Relaxed structures from a DFT study of Ga on Au's site at the top of the slip by 1/6[11-2] on (111) in Au (Fm-3m)

They can include metastable forms and reference structures, such as a clean host or a free molecule. Learned potentials proposed many of the starting structures, and made any amorphous part.

A guest at one site (Au107Ga), relaxed in r2SCAN with the slip held:
108
Lattice="8.7494 -5.0515 0 0 10.1029 0 0.802 0.4631 21.5242" pbc="T T T"
Au 5.833 -1.686 1.135
Au 8.75 -1.688 1.143
Au 1.459 0.842 1.144
Au 4.375 0.843 1.142
Au 7.29 0.842 1.138
Au 2.917 3.367 1.142
Au 5.834 3.368 1.144
Au 8.749 3.37 1.147
Au 1.457 5.894 1.135
Au 4.374 5.893 1.138
Au 7.293 5.892 1.147
Au 2.914 8.422 1.143
Au 8.753 -3.371 3.536
Au 4.375 -0.842 3.522
Au 7.288 -0.842 3.515
Au 2.919 1.685 3.527
Au 5.833 1.685 3.524
Au 8.745 1.684 3.518
Au 1.458 4.21 3.522
Au 4.376 4.209 3.524
Au 7.296 4.212 3.538
Au 2.915 6.733 3.515
Au 5.831 6.731 3.518
Au 1.457 9.266 3.536
Au 7.278 -2.525 5.895
Au 2.911 0.01 5.923
Au 5.825 0.002 5.91
Au 8.741 -0.001 5.898
Au 1.465 2.516 5.923
Au 4.386 2.532 5.911
Au 7.294 2.531 5.914
Au 2.914 5.044 5.91
Au 5.839 5.052 5.914
Au 1.452 7.565 5.895
Au 4.37 7.57 5.898
Au 8.771 5.064 5.958
Au 5.835 -1.68 8.294
Au 8.748 -1.68 8.266
Ga 1.449 0.837 8.258
Au 4.329 0.84 8.308
Au 7.287 0.855 8.294
Au 2.892 3.329 8.308
Au 5.834 3.369 8.308
Au 8.775 3.398 8.314
Au 1.463 5.893 8.294
Au 4.384 5.883 8.294
Au 7.33 5.9 8.314
Au 2.919 8.416 8.266
Au 2.243 -0.344 10.648
Au 0.824 2.114 10.648
Au 8.104 -0.399 10.738
Au 3.706 7.218 10.738
Au 6.63 -2.906 10.751
Au 5.183 -0.38 10.75
Au 6.641 2.134 10.756
Au 3.748 2.164 10.779
Au 2.263 4.679 10.75
Au 5.168 4.684 10.756
Au 8.063 4.655 10.784
Au 0.798 7.195 10.751
Au 5.176 -2.063 13.137
Au 8.103 -2.072 13.118
Au 0.812 0.469 13.107
Au 3.712 0.455 13.122
Au 6.639 0.456 13.14
Au 2.25 2.987 13.122
Au 0.801 5.514 13.137
Au 3.714 5.521 13.14
Au 2.257 8.053 13.118
Au 5.181 2.991 13.157
Au 8.095 2.984 13.154
Au 6.632 5.518 13.154
Au 8.099 -3.746 15.513
Au 3.717 -1.22 15.511
Au 6.636 -1.225 15.517
Au 2.262 1.306 15.507
Au 5.176 1.3 15.518
Au 8.093 1.303 15.524
Au 0.801 3.829 15.511
Au 3.714 3.833 15.518
Au 6.635 3.831 15.531
Au 2.257 6.36 15.517
Au 5.175 6.357 15.524
Au 0.805 8.887 15.513
Au 6.636 -2.907 17.901
Au 2.261 -0.378 17.897
Au 5.176 -0.38 17.898
Au 8.094 -0.381 17.899
Au 0.803 2.147 17.897
Au 3.718 2.147 17.897
Au 6.635 2.145 17.904
Au 2.259 4.672 17.898
Au 5.175 4.673 17.904
Au 8.095 4.674 17.902
Au 0.801 7.201 17.901
Au 3.717 7.2 17.899
Au 5.174 -2.063 20.281
Au 8.095 -2.065 20.283
Au 0.803 0.463 20.284
Au 3.719 0.463 20.282
Au 6.635 0.463 20.282
Au 2.261 2.989 20.282
Au 5.176 2.988 20.284
Au 8.094 2.99 20.286
Au 0.8 5.513 20.281
Au 3.718 5.515 20.282
Au 6.636 5.515 20.286
Au 2.26 8.043 20.283

A guest at one site (Au107Ga), relaxed in r2SCAN with the slip held:
108
Lattice="8.7494 -5.0515 0 0 10.1029 0 0.802 0.4631 21.5242" pbc="T T T"
Au 5.834 -1.685 1.138
Au 8.747 -1.684 1.136
Au 1.46 0.843 1.143
Au 4.374 0.844 1.146
Au 7.29 0.843 1.141
Au 2.918 3.366 1.146
Au 5.831 3.366 1.145
Au 8.752 3.368 1.138
Au 1.458 5.895 1.138
Au 4.375 5.892 1.141
Au 7.292 5.895 1.138
Au 2.915 8.417 1.136
Au 8.755 -3.364 3.525
Au 4.374 -0.852 3.513
Au 7.285 -0.839 3.524
Au 2.934 1.694 3.548
Au 5.818 1.692 3.545
Au 8.743 1.687 3.525
Au 1.449 4.214 3.513
Au 4.375 4.193 3.545
Au 7.3 4.215 3.514
Au 2.916 6.729 3.524
Au 5.832 6.728 3.525
Au 1.464 9.264 3.525
Au 7.29 -2.526 5.901
Au 2.931 0.025 5.904
Au 5.817 0.025 5.904
Au 8.748 0 5.903
Au 1.487 2.526 5.904
Ga 4.382 2.53 5.917
Au 7.261 2.525 5.905
Au 2.93 5.026 5.904
Au 5.817 5.026 5.905
Au 8.75 5.052 5.902
Au 1.458 7.577 5.901
Au 4.374 7.576 5.903
Au 5.835 -1.677 8.287
Au 8.755 -1.685 8.288
Au 1.445 0.835 8.303
Au 7.299 0.837 8.303
Au 4.37 0.857 8.272
Au 2.928 3.356 8.272
Au 5.822 3.362 8.276
Au 8.747 3.363 8.286
Au 1.465 5.891 8.287
Au 4.374 5.902 8.303
Au 7.286 5.893 8.286
Au 2.919 8.425 8.288
Au 6.633 -2.904 10.743
Au 5.178 -0.374 10.741
Au 3.715 2.145 10.74
Au 6.634 2.149 10.745
Au 2.265 4.671 10.741
Au 5.178 4.67 10.745
Au 8.093 4.672 10.744
Au 0.802 7.196 10.743
Au 2.26 -0.382 10.75
Au 8.097 -0.382 10.751
Au 0.799 2.148 10.75
Au 3.718 7.203 10.751
Au 5.178 -2.062 13.137
Au 8.092 -2.063 13.139
Au 0.801 0.463 13.137
Au 3.719 0.464 13.135
Au 6.635 0.463 13.135
Au 2.261 2.989 13.135
Au 5.177 2.989 13.135
Au 8.093 2.988 13.134
Au 0.803 5.515 13.137
Au 3.719 5.514 13.135
Au 6.635 5.515 13.134
Au 2.259 8.039 13.139
Au 8.093 -3.746 15.518
Au 3.718 -1.22 15.518
Au 6.635 -1.221 15.519
Au 2.26 1.305 15.518
Au 5.177 1.305 15.518
Au 8.093 1.305 15.517
Au 0.802 3.83 15.518
Au 3.719 3.831 15.518
Au 6.635 3.831 15.517
Au 2.26 6.357 15.519
Au 5.177 6.356 15.517
Au 0.802 8.882 15.518
Au 6.635 -2.905 17.9
Au 2.261 -0.379 17.901
Au 5.176 -0.377 17.9
Au 8.092 -0.379 17.9
Au 0.802 2.147 17.901
Au 3.717 2.146 17.9
Au 6.636 2.147 17.901
Au 2.262 4.671 17.9
Au 5.177 4.674 17.901
Au 8.092 4.672 17.9
Au 0.802 7.199 17.9
Au 3.718 7.198 17.9
Au 5.177 -2.062 20.279
Au 8.092 -2.063 20.279
Au 0.802 0.463 20.28
Au 3.719 0.464 20.285
Au 6.634 0.464 20.285
Au 2.261 2.989 20.285
Au 5.177 2.989 20.282
Au 8.093 2.989 20.285
Au 0.803 5.514 20.279
Au 3.719 5.513 20.285
Au 6.635 5.514 20.285
Au 2.26 8.04 20.279

A guest at one site (Au107Ga), relaxed in r2SCAN with the slip held:
108
Lattice="8.7494 -5.0515 0 0 10.1029 0 0.802 0.4631 21.5242" pbc="T T T"
Au 5.827 -1.681 1.143
Au 8.74 -1.679 1.131
Au 7.286 0.845 1.144
Au 5.842 3.373 1.132
Au 8.755 3.37 1.143
Au 1.458 5.887 1.143
Au 4.374 5.887 1.144
Au 7.296 5.897 1.143
Au 2.916 8.409 1.131
Au 1.474 0.851 1.161
Au 4.36 0.85 1.162
Au 2.916 3.351 1.162
Au 8.779 -3.368 3.521
Au 4.36 -0.817 3.521
Au 7.291 -0.842 3.521
Ga 2.917 1.684 3.524
Au 5.803 1.684 3.522
Au 8.749 1.684 3.521
Au 1.473 4.185 3.521
Au 4.36 4.184 3.522
Au 7.291 4.21 3.521
Au 2.916 6.735 3.521
Au 5.833 6.735 3.521
Au 1.473 9.287 3.521
Au 7.296 -2.529 5.898
Au 2.917 0.016 5.881
Au 5.842 -0.005 5.911
Au 8.754 -0.002 5.899
Au 1.473 2.518 5.881
Au 4.36 2.517 5.884
Au 7.286 2.523 5.899
Au 5.828 5.049 5.899
Au 8.741 5.046 5.912
Au 2.917 5.062 5.911
Au 1.458 7.583 5.898
Au 4.375 7.583 5.899
Au 5.832 -1.686 8.294
Au 8.747 -1.685 8.29
Au 1.462 0.844 8.288
Au 4.373 0.842 8.288
Au 7.293 0.843 8.295
Au 2.916 3.367 8.288
Au 5.835 3.369 8.292
Au 8.75 3.366 8.294
Au 1.456 5.894 8.294
Au 4.377 5.894 8.295
Au 7.29 5.894 8.294
Au 2.914 8.418 8.29
Au 6.636 -2.904 10.749
Au 2.259 -0.379 10.744
Au 5.175 -0.377 10.745
Au 8.095 -0.378 10.748
Au 0.801 2.145 10.744
Au 3.719 2.147 10.745
Au 6.635 2.146 10.747
Au 2.261 4.67 10.745
Au 5.176 4.673 10.747
Au 8.092 4.672 10.749
Au 0.803 7.199 10.749
Au 3.721 7.199 10.748
Au 5.177 -2.062 13.137
Au 8.093 -2.063 13.137
Au 0.802 0.463 13.137
Au 3.719 0.463 13.136
Au 6.634 0.463 13.136
Au 2.26 2.989 13.136
Au 5.177 2.989 13.136
Au 8.094 2.988 13.138
Au 0.803 5.515 13.137
Au 3.718 5.514 13.136
Au 6.635 5.515 13.138
Au 2.26 8.041 13.137
Au 8.093 -3.746 15.52
Au 3.718 -1.219 15.519
Au 6.634 -1.221 15.519
Au 2.26 1.305 15.519
Au 5.178 1.305 15.519
Au 8.093 1.305 15.519
Au 0.803 3.829 15.519
Au 3.719 3.832 15.519
Au 6.633 3.83 15.519
Au 2.26 6.356 15.519
Au 5.177 6.356 15.519
Au 0.803 8.882 15.52
Au 6.634 -2.905 17.898
Au 2.261 -0.378 17.903
Au 5.176 -0.378 17.903
Au 8.094 -0.379 17.898
Au 0.803 2.147 17.903
Au 3.719 2.147 17.9
Au 6.635 2.147 17.903
Au 2.26 4.671 17.903
Au 5.177 4.672 17.903
Au 8.092 4.672 17.898
Au 0.801 7.198 17.898
Au 3.719 7.199 17.898
Au 5.178 -2.064 20.281
Au 8.091 -2.063 20.279
Au 0.803 0.463 20.284
Au 3.719 0.465 20.287
Au 6.634 0.464 20.284
Au 2.262 2.988 20.287
Au 5.175 2.988 20.287
Au 8.095 2.989 20.281
Au 0.801 5.516 20.281
Au 3.719 5.513 20.284
Au 6.636 5.516 20.281
Au 2.259 8.038 20.279

A guest at one site (Au107Ga), relaxed in r2SCAN with the slip held:
108
Lattice="8.7494 -5.0515 0 0 10.1029 0 0.802 0.4631 21.5242" pbc="T T T"
Au 5.833 -1.684 1.14
Au 8.764 -1.708 1.14
Ga 1.458 0.842 1.14
Au 4.345 0.842 1.14
Au 7.291 0.842 1.14
Au 2.902 3.342 1.14
Au 5.833 3.368 1.14
Au 8.764 3.393 1.139
Au 1.458 5.893 1.14
Au 4.375 5.893 1.14
Au 7.32 5.894 1.139
Au 2.902 8.444 1.14
Au 8.764 -3.376 3.498
Au 4.384 -0.847 3.529
Au 7.296 -0.845 3.517
Au 2.902 1.675 3.499
Au 5.828 1.68 3.517
Au 8.749 1.69 3.517
Au 1.458 4.22 3.529
Au 4.369 4.207 3.517
Au 7.282 4.204 3.529
Au 2.917 6.741 3.517
Au 5.838 6.732 3.517
Au 1.458 9.278 3.498
Au 7.292 -2.526 5.901
Au 2.915 0.001 5.897
Au 5.835 0 5.905
Au 8.748 0.002 5.904
Au 1.458 2.524 5.897
Au 4.374 2.525 5.901
Au 7.29 2.524 5.904
Au 2.918 5.053 5.905
Au 5.831 5.051 5.904
Au 8.751 5.053 5.898
Au 1.458 7.578 5.901
Au 4.375 7.575 5.904
Au 5.831 -1.685 8.295
Au 8.751 -1.684 8.29
Au 1.457 0.841 8.294
Au 4.374 0.841 8.289
Au 7.291 0.842 8.296
Au 2.916 3.368 8.289
Au 5.835 3.369 8.297
Au 8.75 3.368 8.289
Au 1.457 5.892 8.295
Au 4.375 5.893 8.296
Au 7.292 5.894 8.289
Au 2.917 8.42 8.29
Au 6.634 -2.906 10.747
Au 2.261 -0.38 10.748
Au 5.177 -0.377 10.746
Au 8.093 -0.38 10.746
Au 0.802 2.148 10.748
Au 3.718 2.146 10.743
Au 6.636 2.146 10.749
Au 2.262 4.671 10.746
Au 5.177 4.674 10.749
Au 8.093 4.672 10.746
Au 0.801 7.199 10.747
Au 3.717 7.199 10.746
Au 5.176 -2.062 13.137
Au 8.094 -2.064 13.137
Au 0.801 0.462 13.137
Au 3.72 0.464 13.138
Au 6.635 0.463 13.137
Au 2.261 2.99 13.138
Au 5.175 2.988 13.137
Au 8.094 2.989 13.138
Au 0.802 5.513 13.137
Au 3.719 5.515 13.137
Au 6.635 5.515 13.138
Au 2.259 8.042 13.137
Au 8.094 -3.746 15.522
Au 3.718 -1.22 15.522
Au 6.636 -1.221 15.516
Au 2.261 1.305 15.519
Au 5.176 1.305 15.522
Au 8.093 1.304 15.516
Au 0.802 3.83 15.522
Au 3.719 3.83 15.522
Au 6.634 3.83 15.517
Au 2.26 6.357 15.516
Au 5.176 6.356 15.516
Au 0.803 8.883 15.522
Au 6.633 -2.905 17.898
Au 2.26 -0.377 17.906
Au 5.176 -0.378 17.902
Au 8.092 -0.377 17.899
Au 0.803 2.146 17.906
Au 3.717 2.146 17.906
Au 6.637 2.147 17.899
Au 2.261 4.671 17.902
Au 5.178 4.674 17.899
Au 8.094 4.673 17.903
Au 0.801 7.196 17.898
Au 3.72 7.197 17.899
Au 5.171 -2.06 20.286
Au 8.084 -2.058 20.274
Au 0.817 0.472 20.305
Au 3.704 0.471 20.305
Au 6.629 0.466 20.287
Au 2.26 2.972 20.305
Au 5.186 2.994 20.275
Au 8.099 2.992 20.286
Au 0.802 5.508 20.286
Au 3.719 5.508 20.287
Au 6.64 5.518 20.286
Au 2.26 8.03 20.274

A guest at one site (Au107Ga), relaxed in r2SCAN with the slip held:
108
Lattice="8.7494 -5.0515 0 0 10.1029 0 0.802 0.4631 21.5242" pbc="T T T"
Au 5.838 -1.687 1.136
Au 8.75 -1.674 1.147
Au 1.443 0.833 1.118
Au 4.37 0.838 1.136
Au 7.291 0.848 1.135
Au 2.911 3.365 1.136
Au 5.824 3.362 1.147
Au 8.749 3.384 1.117
Au 1.458 5.899 1.136
Au 4.38 5.89 1.135
Au 7.306 5.885 1.117
Au 2.925 8.414 1.147
Au 8.749 -3.369 3.516
Au 4.377 -0.842 3.524
Au 7.29 -0.84 3.522
Au 2.916 1.684 3.519
Au 5.832 1.682 3.522
Au 8.749 1.685 3.519
Au 1.46 4.211 3.524
Au 4.373 4.209 3.522
Au 7.293 4.21 3.516
Au 2.917 6.733 3.522
Au 5.834 6.734 3.519
Au 1.457 9.262 3.516
Au 7.292 -2.526 5.9
Au 2.916 0 5.899
Au 5.833 0 5.905
Au 8.749 -0.001 5.905
Au 1.458 2.525 5.899
Au 4.376 2.526 5.906
Au 7.291 2.526 5.9
Au 2.917 5.052 5.905
Au 5.833 5.051 5.9
Au 8.75 5.052 5.903
Au 1.458 7.578 5.9
Au 4.374 7.577 5.905
Au 5.834 -1.684 8.293
Au 8.749 -1.685 8.292
Au 1.46 0.843 8.292
Au 4.375 0.841 8.292
Au 7.29 0.843 8.293
Au 2.915 3.368 8.292
Au 5.835 3.369 8.294
Au 8.749 3.367 8.292
Au 1.459 5.894 8.293
Au 4.375 5.892 8.293
Au 7.29 5.893 8.292
Au 2.915 8.42 8.292
Au 6.637 -2.905 10.748
Au 2.261 -0.379 10.748
Au 5.177 -0.378 10.747
Au 8.093 -0.38 10.746
Au 0.802 2.148 10.748
Au 3.717 2.146 10.746
Au 6.636 2.146 10.748
Au 2.261 4.672 10.747
Au 5.177 4.674 10.748
Au 8.091 4.671 10.747
Au 0.802 7.2 10.748
Au 3.717 7.199 10.746
Au 5.178 -2.063 13.135
Au 8.093 -2.064 13.14
Au 0.802 0.463 13.136
Au 3.718 0.464 13.14
Au 6.635 0.462 13.135
Au 2.261 2.988 13.14
Au 5.176 2.988 13.134
Au 8.094 2.989 13.141
Au 0.802 5.515 13.135
Au 3.718 5.515 13.135
Au 6.636 5.515 13.141
Au 2.26 8.041 13.14
Au 8.095 -3.747 15.524
Au 3.718 -1.22 15.521
Au 6.634 -1.219 15.518
Au 2.259 1.304 15.524
Au 5.179 1.305 15.518
Au 8.092 1.303 15.516
Au 0.803 3.829 15.521
Au 3.72 3.832 15.518
Au 6.635 3.831 15.521
Au 2.262 6.355 15.518
Au 5.174 6.356 15.516
Au 0.802 8.884 15.524
Au 6.626 -2.9 17.893
Au 2.246 -0.371 17.923
Au 5.171 -0.376 17.905
Au 8.093 -0.385 17.904
Au 0.802 2.13 17.923
Au 6.641 2.149 17.904
Au 3.728 2.152 17.893
Au 2.26 4.666 17.905
Au 5.182 4.676 17.904
Au 8.108 4.681 17.922
Au 0.802 7.188 17.893
Au 3.713 7.201 17.904
Au 5.177 -2.063 20.282
Au 8.107 -2.087 20.282
Ga 0.802 0.463 20.282
Au 3.689 0.463 20.282
Au 6.635 0.463 20.282
Au 2.246 2.963 20.282
Au 5.177 2.989 20.282
Au 8.108 3.014 20.282
Au 0.802 5.515 20.282
Au 3.719 5.514 20.282
Au 6.664 5.515 20.282
Au 2.246 8.065 20.282
